Relaxed structures from a DFT study of these cases:
- a 2-atom Sn cluster on bare GaN(10-10)
- a single Sn adatom on bare GaN(10-10)
- a 3-atom Sn cluster on bare GaN(10-10)
- a 4-atom Sn cluster on bare GaN(10-10)

They can include metastable forms and reference structures, such as a clean host or a free molecule. Learned potentials proposed many of the starting structures, and made any amorphous part.

A slab (Ga48N48Sn4), relaxed in r2SCAN+rVV10 with the first 48 atoms held:
100
Lattice="10.8451 0 0 -4.9375 9.0948 0 0 0 27.6" pbc="T T F"
N 8.517 0.959 2
N 0.464 2.475 2
N 3.256 3.991 2
N 6.048 5.507 2
N -2.005 7.022 2
N 0.787 8.538 2
Ga 1.319 0.9 2.248
Ga 4.111 2.416 2.248
Ga 6.903 3.932 2.248
Ga -1.15 5.448 2.248
Ga 1.642 6.964 2.248
Ga 4.434 8.479 2.248
Ga 6.825 0.746 2.797
Ga -1.228 2.262 2.797
Ga 1.564 3.778 2.797
Ga 4.356 5.293 2.797
Ga -3.697 6.809 2.797
Ga -0.904 8.325 2.797
N 3.105 0.939 2.882
N 5.898 2.455 2.882
N -2.156 3.97 2.882
N 0.637 5.486 2.882
N 3.429 7.002 2.882
N -4.624 8.518 2.882
N 7.118 0.207 4.729
N -0.935 1.723 4.729
N 1.857 3.238 4.729
N 4.649 4.754 4.729
N -3.404 6.27 4.729
N -0.612 7.786 4.729
Ga -0.011 0.02 4.779
Ga 2.781 1.536 4.779
Ga 5.573 3.052 4.779
Ga -2.48 4.567 4.779
Ga 0.312 6.083 4.779
Ga 3.105 7.599 4.779
N 1.699 0.199 5.649
Ga 8.215 1.514 5.622
N 4.491 1.715 5.649
Ga 0.162 3.03 5.622
N 7.284 3.231 5.649
Ga 2.955 4.546 5.622
N -0.77 4.747 5.649
Ga 5.747 6.062 5.622
N 2.023 6.263 5.649
Ga -2.306 7.578 5.622
N 4.815 7.778 5.649
Ga 0.486 9.093 5.622
Ga 1.391 0.762 7.507
N 8.527 0.968 7.495
Ga 4.187 2.281 7.507
N 0.465 2.477 7.471
Ga 6.977 3.791 7.506
N 3.254 3.991 7.471
Ga -1.075 5.306 7.493
N 6.035 5.503 7.495
Ga 1.721 6.824 7.493
N -2.01 7.019 7.484
Ga 4.512 8.339 7.506
N 0.793 8.54 7.484
Ga -0.924 8.362 8.341
Ga 6.813 0.789 8.354
N 3.093 0.961 8.386
Ga -1.207 2.293 8.397
N 5.884 2.487 8.409
Ga 1.555 3.795 8.38
N -2.159 3.995 8.394
Ga 4.319 5.293 8.398
N 0.623 5.511 8.384
Ga 7.119 6.843 8.354
N 3.41 7.017 8.395
N 6.2 8.546 8.408
N 1.868 3.221 10.186
Ga 0.329 6.053 10.236
N -0.596 7.757 10.243
N 7.139 0.182 10.258
Ga 2.791 1.517 10.301
N -0.894 1.723 10.285
Ga 5.591 3.031 10.347
Ga 8.367 4.521 10.267
N 4.627 4.72 10.287
N 7.45 6.238 10.259
Ga 3.142 7.573 10.269
Ga 5.904 9.089 10.346
Ga 5.345 0.145 10.882
Ga 8.165 1.656 10.894
Ga 5.656 6.183 10.895
Ga -2.385 7.723 10.882
N 1.703 0.203 11.116
N 4.486 1.714 11.117
N 7.3 3.236 11.137
N -0.758 4.739 11.08
N 2.021 6.25 11.083
N 4.801 7.769 11.137
Ga 0.244 3.022 11.222
Ga 2.917 4.475 11.22
Sn -0.843 4.58 13.227
Sn 2.209 6.223 13.232
Sn 1.868 3.199 13.714
Sn 0.459 5.8 15.358

A slab (Ga48N48Sn4), relaxed in r2SCAN+rVV10 with the first 48 atoms held:
100
Lattice="10.8451 0 0 -4.9375 9.0948 0 0 0 27.6" pbc="T T F"
N 8.517 0.959 2
N 0.464 2.475 2
N 3.256 3.991 2
N 6.048 5.507 2
N -2.005 7.022 2
N 0.787 8.538 2
Ga 1.319 0.9 2.248
Ga 4.111 2.416 2.248
Ga 6.903 3.932 2.248
Ga -1.15 5.448 2.248
Ga 1.642 6.964 2.248
Ga 4.434 8.479 2.248
Ga 6.825 0.746 2.797
Ga -1.228 2.262 2.797
Ga 1.564 3.778 2.797
Ga 4.356 5.293 2.797
Ga -3.697 6.809 2.797
Ga -0.904 8.325 2.797
N 3.105 0.939 2.882
N 5.898 2.455 2.882
N -2.156 3.97 2.882
N 0.637 5.486 2.882
N 3.429 7.002 2.882
N -4.624 8.518 2.882
N 7.118 0.207 4.729
N -0.935 1.723 4.729
N 1.857 3.238 4.729
N 4.649 4.754 4.729
N -3.404 6.27 4.729
N -0.612 7.786 4.729
Ga -0.011 0.02 4.779
Ga 2.781 1.536 4.779
Ga 5.573 3.052 4.779
Ga -2.48 4.567 4.779
Ga 0.312 6.083 4.779
Ga 3.105 7.599 4.779
N 1.699 0.199 5.649
Ga 8.215 1.514 5.622
N 4.491 1.715 5.649
Ga 0.162 3.03 5.622
N 7.284 3.231 5.649
Ga 2.955 4.546 5.622
N -0.77 4.747 5.649
Ga 5.747 6.062 5.622
N 2.023 6.263 5.649
Ga -2.306 7.578 5.622
N 4.815 7.778 5.649
Ga 0.486 9.093 5.622
Ga 1.394 0.759 7.505
N 8.524 0.959 7.483
Ga 4.18 2.289 7.489
N 0.479 2.487 7.493
Ga 6.971 3.805 7.489
N 3.26 3.998 7.475
Ga -1.072 5.308 7.505
N 6.04 5.507 7.475
Ga 1.722 6.812 7.511
N -2.023 7.016 7.493
Ga 4.518 8.33 7.511
N 0.783 8.532 7.483
Ga 6.821 0.754 8.341
N 3.109 0.964 8.396
Ga -1.228 2.284 8.351
N 5.894 2.461 8.389
Ga 1.576 3.832 8.395
N 8.666 3.98 8.395
Ga 4.332 5.338 8.397
N 0.612 5.515 8.403
Ga 7.097 6.829 8.394
N 3.407 7.041 8.391
Ga -0.924 8.337 8.352
N -4.635 8.554 8.403
Ga 5.556 3.084 10.21
N 4.652 4.748 10.2
N 7.134 0.177 10.259
Ga 2.743 1.508 10.26
N -0.918 1.696 10.266
N 1.892 3.237 10.271
Ga -2.437 4.584 10.259
Ga 0.367 6.031 10.345
N 7.423 6.239 10.267
Ga 3.155 7.505 10.339
N -0.6 7.755 10.266
Ga 5.909 9.04 10.346
Ga 5.373 0.086 10.898
Ga 8.168 1.606 10.899
Ga 0.113 3.172 10.891
Ga -2.399 7.696 10.893
N 1.714 0.202 11.129
N 4.5 1.724 11.125
N 7.27 3.23 11.127
N -0.782 4.736 11.127
N 2.032 6.24 11.127
N 4.827 7.756 11.128
Ga 2.971 4.623 11.239
Ga 5.675 6.09 11.24
Sn 3.983 2.425 13.143
Sn 6.958 4.055 13.143
Sn 4.33 5.318 13.775
Sn 5.788 2.658 15.28

A slab (Ga48N48Sn4), relaxed in r2SCAN+rVV10 with the first 48 atoms held:
100
Lattice="10.8451 0 0 -4.9375 9.0948 0 0 0 27.6" pbc="T T F"
N 8.517 0.959 2
N 0.464 2.475 2
N 3.256 3.991 2
N 6.048 5.507 2
N -2.005 7.022 2
N 0.787 8.538 2
Ga 1.319 0.9 2.248
Ga 4.111 2.416 2.248
Ga 6.903 3.932 2.248
Ga -1.15 5.448 2.248
Ga 1.642 6.964 2.248
Ga 4.434 8.479 2.248
Ga 6.825 0.746 2.797
Ga -1.228 2.262 2.797
Ga 1.564 3.778 2.797
Ga 4.356 5.293 2.797
Ga -3.697 6.809 2.797
Ga -0.904 8.325 2.797
N 3.105 0.939 2.882
N 5.898 2.455 2.882
N -2.156 3.97 2.882
N 0.637 5.486 2.882
N 3.429 7.002 2.882
N -4.624 8.518 2.882
N 7.118 0.207 4.729
N -0.935 1.723 4.729
N 1.857 3.238 4.729
N 4.649 4.754 4.729
N -3.404 6.27 4.729
N -0.612 7.786 4.729
Ga -0.011 0.02 4.779
Ga 2.781 1.536 4.779
Ga 5.573 3.052 4.779
Ga -2.48 4.567 4.779
Ga 0.312 6.083 4.779
Ga 3.105 7.599 4.779
N 1.699 0.199 5.649
Ga 8.215 1.514 5.622
N 4.491 1.715 5.649
Ga 0.162 3.03 5.622
N 7.284 3.231 5.649
Ga 2.955 4.546 5.622
N -0.77 4.747 5.649
Ga 5.747 6.062 5.622
N 2.023 6.263 5.649
Ga -2.306 7.578 5.622
N 4.815 7.778 5.649
Ga 0.486 9.093 5.622
Ga 1.394 0.779 7.484
N 8.51 0.964 7.474
Ga 4.186 2.282 7.493
N 0.464 2.484 7.474
Ga 6.977 3.784 7.513
N 3.246 3.985 7.472
Ga -1.066 5.305 7.514
N 6.034 5.498 7.486
Ga 1.714 6.828 7.493
N -1.99 7.03 7.486
Ga 4.495 8.35 7.484
N 0.797 8.544 7.473
Ga -3.696 6.809 8.331
Ga 6.807 0.777 8.403
N 3.097 0.95 8.399
Ga -1.253 2.307 8.371
N 5.861 2.478 8.415
Ga 1.548 3.81 8.403
N -2.178 4.012 8.405
Ga 4.321 5.283 8.387
N 0.637 5.53 8.415
N 3.424 7.015 8.399
Ga -0.877 8.349 8.387
N -4.626 8.521 8.371
Ga -0.02 0.036 10.174
N 7.104 0.194 10.222
Ga 2.818 1.555 10.224
N -0.932 1.717 10.191
N 1.875 3.244 10.221
Ga 3.068 7.578 10.225
Ga 5.617 3.006 10.315
N 4.637 4.726 10.262
Ga 0.327 6.022 10.315
N -3.39 6.244 10.266
N -0.582 7.782 10.262
Ga -2.433 4.481 10.356
Ga 5.676 6.147 10.867
Ga -2.34 7.684 10.867
N 1.68 0.204 11.122
Ga 8.182 1.567 11.119
Ga 0.136 3.089 11.119
N 7.287 3.195 11.141
N -0.742 4.726 11.14
N 4.822 7.796 11.122
N 4.47 1.693 11.22
N 2.053 6.268 11.221
Ga 2.941 4.514 11.335
Ga 0.52 9.088 11.334
Sn 1.07 1.16 13.023
Sn 4.355 8.821 13.027
Sn 3.812 2.574 13.15
Sn 1.671 7.3 13.15

A slab (Ga48N48Sn4), relaxed in r2SCAN+rVV10 with the first 48 atoms held:
100
Lattice="10.8451 0 0 -4.9375 9.0948 0 0 0 27.6" pbc="T T F"
N 8.517 0.959 2
N 0.464 2.475 2
N 3.256 3.991 2
N 6.048 5.507 2
N -2.005 7.022 2
N 0.787 8.538 2
Ga 1.319 0.9 2.248
Ga 4.111 2.416 2.248
Ga 6.903 3.932 2.248
Ga -1.15 5.448 2.248
Ga 1.642 6.964 2.248
Ga 4.434 8.479 2.248
Ga 6.825 0.746 2.797
Ga -1.228 2.262 2.797
Ga 1.564 3.778 2.797
Ga 4.356 5.293 2.797
Ga -3.697 6.809 2.797
Ga -0.904 8.325 2.797
N 3.105 0.939 2.882
N 5.898 2.455 2.882
N -2.156 3.97 2.882
N 0.637 5.486 2.882
N 3.429 7.002 2.882
N -4.624 8.518 2.882
N 7.118 0.207 4.729
N -0.935 1.723 4.729
N 1.857 3.238 4.729
N 4.649 4.754 4.729
N -3.404 6.27 4.729
N -0.612 7.786 4.729
Ga -0.011 0.02 4.779
Ga 2.781 1.536 4.779
Ga 5.573 3.052 4.779
Ga -2.48 4.567 4.779
Ga 0.312 6.083 4.779
Ga 3.105 7.599 4.779
N 1.699 0.199 5.649
Ga 8.215 1.514 5.622
N 4.491 1.715 5.649
Ga 0.162 3.03 5.622
N 7.284 3.231 5.649
Ga 2.955 4.546 5.622
N -0.77 4.747 5.649
Ga 5.747 6.062 5.622
N 2.023 6.263 5.649
Ga -2.306 7.578 5.622
N 4.815 7.778 5.649
Ga 0.486 9.093 5.622
Ga 1.389 0.764 7.504
N 8.519 0.958 7.471
Ga 4.183 2.278 7.488
N 0.457 2.479 7.498
Ga 6.979 3.799 7.487
N 3.252 3.986 7.477
Ga -1.066 5.306 7.506
N 6.043 5.509 7.483
Ga 1.717 6.822 7.509
N -1.998 7.026 7.49
Ga 4.51 8.339 7.51
N 0.79 8.538 7.472
Ga -3.717 6.851 8.345
Ga 6.824 0.757 8.371
N 3.107 0.958 8.391
Ga 9.586 2.265 8.389
N 5.889 2.471 8.376
Ga 1.551 3.822 8.379
N 8.669 3.985 8.39
Ga 4.317 5.327 8.361
N 0.617 5.519 8.411
N 3.412 7.03 8.395
Ga -0.89 8.347 8.38
N -4.638 8.554 8.413
N 7.119 0.192 10.195
Ga 2.761 1.497 10.247
Ga 5.602 3.041 10.203
N 1.869 3.216 10.249
N 4.657 4.727 10.219
N -3.387 6.248 10.249
N 9.878 1.69 10.292
Ga -2.437 4.551 10.256
Ga 3.103 7.554 10.323
N -0.582 7.773 10.276
Ga 0.354 6.042 10.356
Ga 5.905 9.093 10.353
Ga 0.082 3.152 10.884
Ga 5.658 6.2 10.862
Ga -2.37 7.72 10.883
Ga 5.439 0.02 11.133
N 1.713 0.211 11.141
N 4.498 1.72 11.107
N 7.277 3.244 11.096
Ga 2.924 4.617 11.147
N -0.781 4.735 11.132
N 2.043 6.235 11.138
N 4.807 7.774 11.126
Ga 8.148 1.497 11.175
Sn 4.019 2.738 12.986
Sn 7.652 3.38 13.285
Sn 6.478 0.577 13.544
Sn 5.428 2.414 15.38

A slab (Ga48N48Sn4), relaxed in PBEsol with the first 48 atoms held:
100
Lattice="10.8451 0 0 -4.9375 9.0948 0 0 0 27.6" pbc="T T F"
N 8.517 0.959 2
N 0.464 2.475 2
N 3.256 3.991 2
N 6.048 5.507 2
N -2.005 7.022 2
N 0.787 8.538 2
Ga 1.319 0.9 2.248
Ga 4.111 2.416 2.248
Ga 6.903 3.932 2.248
Ga -1.15 5.448 2.248
Ga 1.642 6.964 2.248
Ga 4.434 8.479 2.248
Ga 6.825 0.746 2.797
Ga -1.228 2.262 2.797
Ga 1.564 3.778 2.797
Ga 4.356 5.293 2.797
Ga -3.697 6.809 2.797
Ga -0.904 8.325 2.797
N 3.105 0.939 2.882
N 5.898 2.455 2.882
N -2.156 3.97 2.882
N 0.637 5.486 2.882
N 3.429 7.002 2.882
N -4.624 8.518 2.882
N 7.118 0.207 4.729
N -0.935 1.723 4.729
N 1.857 3.238 4.729
N 4.649 4.754 4.729
N -3.404 6.27 4.729
N -0.612 7.786 4.729
Ga -0.011 0.02 4.779
Ga 2.781 1.536 4.779
Ga 5.573 3.052 4.779
Ga -2.48 4.567 4.779
Ga 0.312 6.083 4.779
Ga 3.105 7.599 4.779
N 1.699 0.199 5.649
Ga 8.215 1.514 5.622
N 4.491 1.715 5.649
Ga 0.162 3.03 5.622
N 7.284 3.231 5.649
Ga 2.955 4.546 5.622
N -0.77 4.747 5.649
Ga 5.747 6.062 5.622
N 2.023 6.263 5.649
Ga -2.306 7.578 5.622
N 4.815 7.778 5.649
Ga 0.486 9.093 5.622
Ga 1.396 0.779 7.489
N 8.507 0.961 7.474
Ga 4.186 2.281 7.499
N 0.467 2.485 7.474
Ga 6.975 3.783 7.518
N 3.246 3.986 7.478
Ga -1.065 5.307 7.518
N 6.031 5.498 7.49
Ga 1.714 6.827 7.499
N -1.989 7.032 7.49
Ga 4.494 8.348 7.489
N 0.797 8.545 7.478
Ga -3.696 6.809 8.337
Ga 6.808 0.777 8.412
N 3.097 0.951 8.412
Ga -1.253 2.306 8.363
N 5.861 2.479 8.429
Ga 1.549 3.809 8.41
N -2.179 4.013 8.41
Ga 4.321 5.282 8.4
N 0.636 5.53 8.428
N 3.423 7.015 8.412
Ga -0.876 8.349 8.4
N -4.626 8.522 8.375
Ga -0.021 0.038 10.181
N 7.107 0.198 10.237
Ga 2.818 1.554 10.243
N -0.934 1.721 10.179
N 1.872 3.244 10.234
Ga 3.069 7.578 10.244
Ga 5.615 3.003 10.335
N 4.631 4.721 10.282
Ga 0.33 6.026 10.332
N -3.388 6.24 10.272
N -0.576 7.785 10.281
Ga 8.411 4.481 10.36
Ga 5.675 6.147 10.873
Ga -2.341 7.684 10.873
N 1.676 0.203 11.137
Ga 8.191 1.575 11.119
Ga 0.125 3.091 11.106
N 4.825 7.799 11.137
N 4.468 1.692 11.249
N 7.288 3.197 11.161
N -0.745 4.729 11.159
N 2.054 6.268 11.248
Ga 2.934 4.506 11.364
Ga 0.53 9.089 11.364
Sn 1.04 1.132 13.042
Sn 4.391 8.829 13.048
Sn 3.775 2.555 13.177
Sn 1.703 7.317 13.177

A slab (Ga48N48Sn4), relaxed in rev-vdW-DF2 with the first 48 atoms held:
100
Lattice="10.8451 0 0 -4.9375 9.0948 0 0 0 27.6" pbc="T T F"
N 8.517 0.959 2
N 0.464 2.475 2
N 3.256 3.991 2
N 6.048 5.507 2
N -2.005 7.022 2
N 0.787 8.538 2
Ga 1.319 0.9 2.248
Ga 4.111 2.416 2.248
Ga 6.903 3.932 2.248
Ga -1.15 5.448 2.248
Ga 1.642 6.964 2.248
Ga 4.434 8.479 2.248
Ga 6.825 0.746 2.797
Ga -1.228 2.262 2.797
Ga 1.564 3.778 2.797
Ga 4.356 5.293 2.797
Ga -3.697 6.809 2.797
Ga -0.904 8.325 2.797
N 3.105 0.939 2.882
N 5.898 2.455 2.882
N -2.156 3.97 2.882
N 0.637 5.486 2.882
N 3.429 7.002 2.882
N -4.624 8.518 2.882
N 7.118 0.207 4.729
N -0.935 1.723 4.729
N 1.857 3.238 4.729
N 4.649 4.754 4.729
N -3.404 6.27 4.729
N -0.612 7.786 4.729
Ga -0.011 0.02 4.779
Ga 2.781 1.536 4.779
Ga 5.573 3.052 4.779
Ga -2.48 4.567 4.779
Ga 0.312 6.083 4.779
Ga 3.105 7.599 4.779
N 1.699 0.199 5.649
Ga 8.215 1.514 5.622
N 4.491 1.715 5.649
Ga 0.162 3.03 5.622
N 7.284 3.231 5.649
Ga 2.955 4.546 5.622
N -0.77 4.747 5.649
Ga 5.747 6.062 5.622
N 2.023 6.263 5.649
Ga -2.306 7.578 5.622
N 4.815 7.778 5.649
Ga 0.486 9.093 5.622
Ga 1.397 0.775 7.508
N 8.507 0.963 7.491
Ga 4.188 2.278 7.517
N 0.466 2.485 7.491
Ga 6.978 3.781 7.535
N 3.244 3.986 7.493
Ga -1.064 5.303 7.535
N 6.032 5.499 7.503
Ga 1.716 6.824 7.517
N -1.989 7.032 7.503
Ga 4.496 8.345 7.508
N 0.798 8.546 7.493
Ga 6.812 0.77 8.449
N 3.096 0.952 8.449
Ga -1.249 2.299 8.402
Ga 1.551 3.802 8.449
N -2.178 4.012 8.449
Ga 4.323 5.28 8.431
Ga -3.695 6.806 8.369
N 3.423 7.017 8.449
Ga -0.876 8.346 8.43
N -4.627 8.523 8.415
N 5.863 2.477 8.461
N 0.636 5.528 8.461
Ga -0.016 0.03 10.238
N -0.934 1.721 10.238
N 7.109 0.201 10.292
Ga 2.82 1.55 10.296
N 1.867 3.242 10.291
N 4.628 4.721 10.32
N -3.389 6.241 10.314
Ga 3.072 7.574 10.297
N -0.573 7.786 10.32
Ga 5.613 3 10.376
Ga -2.434 4.483 10.413
Ga 0.335 6.023 10.375
Ga 5.68 6.134 10.955
Ga -2.331 7.672 10.955
N 1.679 0.199 11.212
Ga 8.191 1.577 11.193
Ga 0.124 3.089 11.188
N 7.279 3.207 11.239
N -0.748 4.74 11.238
N 4.826 7.795 11.213
N 4.468 1.696 11.314
N 2.051 6.271 11.314
Ga 2.94 4.503 11.44
Ga 0.528 9.083 11.438
Sn 1.066 1.108 13.156
Sn 4.4 8.8 13.161
Sn 3.838 2.576 13.271
Sn 1.656 7.281 13.271

A slab (Ga48N48Sn4), relaxed in PBEsol with the first 48 atoms held:
100
Lattice="10.8451 0 0 -4.9375 9.0948 0 0 0 27.6" pbc="T T F"
N 8.517 0.959 2
N 0.464 2.475 2
N 3.256 3.991 2
N 6.048 5.507 2
N -2.005 7.022 2
N 0.787 8.538 2
Ga 1.319 0.9 2.248
Ga 4.111 2.416 2.248
Ga 6.903 3.932 2.248
Ga -1.15 5.448 2.248
Ga 1.642 6.964 2.248
Ga 4.434 8.479 2.248
Ga 6.825 0.746 2.797
Ga -1.228 2.262 2.797
Ga 1.564 3.778 2.797
Ga 4.356 5.293 2.797
Ga -3.697 6.809 2.797
Ga -0.904 8.325 2.797
N 3.105 0.939 2.882
N 5.898 2.455 2.882
N -2.156 3.97 2.882
N 0.637 5.486 2.882
N 3.429 7.002 2.882
N -4.624 8.518 2.882
N 7.118 0.207 4.729
N -0.935 1.723 4.729
N 1.857 3.238 4.729
N 4.649 4.754 4.729
N -3.404 6.27 4.729
N -0.612 7.786 4.729
Ga -0.011 0.02 4.779
Ga 2.781 1.536 4.779
Ga 5.573 3.052 4.779
Ga -2.48 4.567 4.779
Ga 0.312 6.083 4.779
Ga 3.105 7.599 4.779
N 1.699 0.199 5.649
Ga 8.215 1.514 5.622
N 4.491 1.715 5.649
Ga 0.162 3.03 5.622
N 7.284 3.231 5.649
Ga 2.955 4.546 5.622
N -0.77 4.747 5.649
Ga 5.747 6.062 5.622
N 2.023 6.263 5.649
Ga -2.306 7.578 5.622
N 4.815 7.778 5.649
Ga 0.486 9.093 5.622
Ga 1.389 0.765 7.508
N 8.518 0.958 7.475
Ga 4.183 2.278 7.492
N 0.456 2.48 7.502
Ga 6.979 3.799 7.491
N 3.25 3.987 7.481
Ga -1.066 5.306 7.51
N 6.042 5.509 7.486
Ga 1.716 6.822 7.513
N -1.998 7.027 7.493
Ga 4.51 8.339 7.513
N 0.789 8.539 7.476
Ga 6.824 0.757 8.381
N 3.107 0.959 8.4
Ga 9.586 2.264 8.398
N 5.889 2.471 8.384
Ga 1.551 3.822 8.388
N 8.67 3.986 8.397
Ga 4.317 5.327 8.369
N 0.616 5.52 8.422
Ga -3.716 6.851 8.352
N 3.41 7.032 8.405
Ga -0.89 8.347 8.389
N -4.639 8.555 8.421
N 7.12 0.192 10.208
Ga 5.603 3.042 10.214
N 4.653 4.727 10.229
Ga 2.759 1.498 10.259
N 9.876 1.688 10.302
N 1.867 3.217 10.262
Ga -2.435 4.551 10.264
N -3.386 6.248 10.258
Ga 3.102 7.553 10.336
N -0.58 7.772 10.288
Ga 0.354 6.041 10.369
Ga 5.905 9.093 10.361
Ga 0.077 3.155 10.89
Ga 5.656 6.204 10.868
Ga -2.374 7.727 10.885
Ga 5.44 0.02 11.15
N 4.497 1.719 11.117
N 7.278 3.246 11.105
N 4.805 7.778 11.146
N 1.709 0.216 11.162
Ga 8.149 1.496 11.196
Ga 2.923 4.619 11.161
N -0.786 4.739 11.159
N 2.04 6.24 11.165
Sn 4.035 2.751 12.996
Sn 7.67 3.385 13.297
Sn 6.478 0.601 13.554
Sn 5.455 2.456 15.389

A slab (Ga48N48Sn4), relaxed in rev-vdW-DF2 with the first 48 atoms held:
100
Lattice="10.8451 0 0 -4.9375 9.0948 0 0 0 27.6" pbc="T T F"
N 8.517 0.959 2
N 0.464 2.475 2
N 3.256 3.991 2
N 6.048 5.507 2
N -2.005 7.022 2
N 0.787 8.538 2
Ga 1.319 0.9 2.248
Ga 4.111 2.416 2.248
Ga 6.903 3.932 2.248
Ga -1.15 5.448 2.248
Ga 1.642 6.964 2.248
Ga 4.434 8.479 2.248
Ga 6.825 0.746 2.797
Ga -1.228 2.262 2.797
Ga 1.564 3.778 2.797
Ga 4.356 5.293 2.797
Ga -3.697 6.809 2.797
Ga -0.904 8.325 2.797
N 3.105 0.939 2.882
N 5.898 2.455 2.882
N -2.156 3.97 2.882
N 0.637 5.486 2.882
N 3.429 7.002 2.882
N -4.624 8.518 2.882
N 7.118 0.207 4.729
N -0.935 1.723 4.729
N 1.857 3.238 4.729
N 4.649 4.754 4.729
N -3.404 6.27 4.729
N -0.612 7.786 4.729
Ga -0.011 0.02 4.779
Ga 2.781 1.536 4.779
Ga 5.573 3.052 4.779
Ga -2.48 4.567 4.779
Ga 0.312 6.083 4.779
Ga 3.105 7.599 4.779
N 1.699 0.199 5.649
Ga 8.215 1.514 5.622
N 4.491 1.715 5.649
Ga 0.162 3.03 5.622
N 7.284 3.231 5.649
Ga 2.955 4.546 5.622
N -0.77 4.747 5.649
Ga 5.747 6.062 5.622
N 2.023 6.263 5.649
Ga -2.306 7.578 5.622
N 4.815 7.778 5.649
Ga 0.486 9.093 5.622
Ga 1.391 0.761 7.526
N 8.517 0.958 7.49
Ga 4.186 2.274 7.511
N 0.456 2.48 7.516
Ga 6.98 3.795 7.51
N 3.251 3.987 7.495
Ga -1.064 5.303 7.528
N 6.042 5.51 7.501
Ga 1.718 6.819 7.531
N -1.998 7.027 7.507
Ga 4.512 8.335 7.532
N 0.79 8.54 7.491
Ga 6.826 0.753 8.418
N 3.105 0.959 8.436
Ga 9.589 2.26 8.43
N 5.889 2.473 8.424
Ga 1.554 3.817 8.42
N 8.671 3.986 8.434
Ga 4.321 5.321 8.404
Ga -3.714 6.847 8.386
N 3.411 7.03 8.443
Ga -0.888 8.343 8.422
N 0.616 5.52 8.46
N -4.638 8.555 8.46
N 7.121 0.193 10.258
Ga 2.767 1.494 10.308
N 9.878 1.688 10.346
Ga 5.604 3.033 10.271
N 1.869 3.217 10.306
Ga -2.436 4.543 10.315
N 4.651 4.724 10.279
N -3.385 6.248 10.304
N -0.581 7.772 10.332
Ga 0.354 6.038 10.422
Ga 3.103 7.551 10.387
Ga 5.907 9.089 10.416
Ga 0.083 3.147 10.97
Ga 5.66 6.194 10.951
Ga -2.369 7.719 10.973
Ga 5.445 0.009 11.226
N 1.71 0.221 11.24
N 4.498 1.716 11.195
N 7.277 3.246 11.184
Ga 2.924 4.616 11.238
N -0.789 4.74 11.236
N 2.036 6.247 11.242
N 4.804 7.778 11.224
Ga 8.156 1.488 11.276
Sn 4 2.722 13.097
Sn 7.678 3.408 13.391
Sn 6.514 0.548 13.651
Sn 5.441 2.397 15.515
